KSrSb (P4/nmm)

KSrSb was derived from KCaSb (P4/nmm; itself a constructed crystal) by replacing Ca by Sr.

Method
VASP relaxed the cell in HSE06, with PBE PAW potentials (K_sv, Sr_sv, Sb_GW), a 520 eV cutoff, Gaussian smearing of 0.02 eV, 25% exact exchange screened at 0.2 1/Å, and energies, forces and stresses corrected to twice the k-points along each axis by r2SCAN's change. A copy was also relaxed with r2SCAN (VASP) and the machine-learned potential PET-OMat-S.

Computing times, on virtual CPUs of a shared AMD EPYC server
Method | k-points | One run
HSE06 (VASP) | 3×3×2 | 3.8 min on 4 CPUs
r2SCAN (VASP) | 5×5×3 | 2.2 min on 1 CPU
MVS (VASP) | 5×5×3 | 3.6 min on 1 CPU
r2SCAN0 (VASP) | 3×3×2 | 5.9 min on 2 CPUs
HSE06+BSE (VASP) | 6×6×4 | 99 min on 16 CPUs
PET-OMat-S | n/a | under 1 s on 1 CPU
One run is the wall time to compute the 6-atom cell from scratch, at fixed geometry with those k-points, plus any analysis of its bands, orbitals and charges, which differs between methods. Semilocal runs correct the energies, forces and stresses of HSE06 (VASP) for a coarse k-mesh, and a single run's time leaves them out. The time of a method with +BSE in its name includes its semilocal bands and screening, but not the run whose gap it borrows.

A machine-learned potential finds that this structure, once disturbed, distorts and gains at least 11 meV per atom. Spin-orbit coupling is left out of the properties listed below, though the crystal holds Sb. Optical values are for the mean permittivity over polarisations, from direct transitions, broadened by 0.1 eV or more, and lack excitons, local fields and phonons. They have a k-mesh of their own (10×10×6), which can leave them a few per cent off. For HSE06 they come from its own bands, often on a coarser mesh. The onset of absorption is not the band gap. In tests on known crystals, it was typically 23% too low in PBEsol and 8% too low in r2SCAN, but 9% too high with the hybrid HSE06. The HSE06 k-mesh is coarse, which can put its gap about 0.05 eV off.

Properties
Property | Method and value
Band gap (eV) | HSE06 gives 1.79, r2SCAN gives 1.69
Formation energy (eV/atom) | HSE06 gives −0.855, r2SCAN gives −0.938, PET-OMat-S gives −0.749
Volume per atom (Å³) | HSE06 gives 44.40, r2SCAN gives 44.32, PET-OMat-S gives 44.56
Onset of strong absorption (10 per μm), in eV | HSE06 gives 2.39, r2SCAN gives 2.22

In HSE06 the gap is indirect; the conduction edge is mainly Sb s. r2SCAN0 typically makes a semiconductor's gap 0.7 eV too wide. The hybrid r2SCAN0 in the program VASP disagrees on the band gap, giving 2.68 eV. rVV10 in the program Quantum ESPRESSO disagrees on the band gap, giving 1.06 eV.

Stability
At 0 K, PBEsol in the program VASP finds no imaginary vibration at the zone centre, though PET-OMat-S finds it unstable, with imaginary vibration in a supercell of 48 atoms (down to 33i cm⁻¹).

Structure
The crystal is tetragonal (P4/nmm). Its primitive cell in POSCAR format:
KSrSb
1.0
5.6303 0 0
0 5.6303 0
0 0 8.4027
K Sr Sb
2 2 2
Direct
0.5 0 0.3776
0 0.5 0.6224
0 0 0
0.5 0.5 0
0.5 0 0.7922
0 0.5 0.2078